Relaxed structures from a DFT study of gaseous SeO3; name: selenium trioxide

They can include metastable forms and fragments. An ion may have rearranged or come apart. Learned potentials proposed many of the starting structures.

The neutral form of SeO3 (3 O and 1 Se atoms, singlet), relaxed in ωB97X-D3(BJ):
4
pbc="F F F"
Se 0 0 0
O -0.498 0.395 -1.451
O -1.043 -0.152 1.182
O 1.542 -0.244 0.269

The cation of SeO3 (3 O and 1 Se atoms, charge +1, doublet), relaxed in ωB97X-D3(BJ):
4
pbc="F F F"
Se 0.093 0.014 -0.104
O -0.599 0.426 -1.443
O -1.043 -0.158 1.17
O 1.55 -0.282 0.377

The anion of SeO3 (3 O and 1 Se atoms, charge -1, doublet), relaxed in ωB97X-D3(BJ):
4
pbc="F F F"
Se -0.035 -0.332 -0.08
O -0.509 0.51 -1.406
O -1.008 -0.067 1.215
O 1.553 -0.112 0.271
